Relaxed point defects in DyRuSi2 (Cmcm)

Each is one defect in a periodic cell, named by the atoms that it adds and removes. Nearby atoms may have rearranged, and its site needn't be the most stable one. Unless it was free, the lattice is the bulk crystal's, which may come from another functional.

One Dy vacancy (Dy11Ru12Si24), relaxed in r2SCAN:
47
Lattice="4.1364 0 8.2926 2.0682 8.1709 -4.1463 -6.2045 8.1709 4.1463" pbc="T T T"
Si 0.055 8.743 -1.067
Ru 0.002 4.124 -1.027
Dy 2.07 6.462 -1.045
Si 0.007 11.137 -1.04
Ru -2.064 12.277 -1.029
Ru -2.051 4.065 1.037
Ru 2.05 4.065 1.035
Si -0.002 5.214 1.031
Si -0.016 7.629 1.009
Si 4.13 7.608 1.035
Dy -2.07 9.886 1.042
Dy 2.062 9.887 1.039
Ru -0.005 12.22 1.037
Si -2.063 13.389 1.037
Si 2.061 2.971 3.108
Ru -0.002 4.123 3.092
Dy -2.067 6.457 3.115
Dy 2.066 6.45 3.111
Si -4.189 8.745 3.132
Si -0.004 8.717 3.101
Si 4.191 8.742 3.108
Si -4.143 11.142 3.111
Si -0.001 11.137 3.113
Ru -2.069 12.278 3.104
Ru 2.068 4.052 5.183
Si -0.002 5.182 5.172
Si 4.133 5.203 5.19
Si -4.173 7.624 5.192
Si -0.001 7.61 5.185
Si 4.17 7.614 5.172
Dy -2.064 9.891 5.194
Dy 2.064 9.894 5.186
Ru 0 12.227 5.184
Si -2.082 13.355 5.183
Dy 2.06 6.448 7.235
Dy 0.003 14.616 7.249
Si 2.079 2.968 7.26
Ru 0.002 4.101 7.252
Dy -2.063 6.443 7.256
Si -4.184 8.746 7.256
Si 0 8.717 7.267
Si 0.001 11.14 7.258
Ru -2.071 12.277 7.263
Si 0.014 5.183 9.329
Dy -2.06 9.881 9.334
Ru 0.005 12.229 9.329
Si 0.02 7.609 9.354
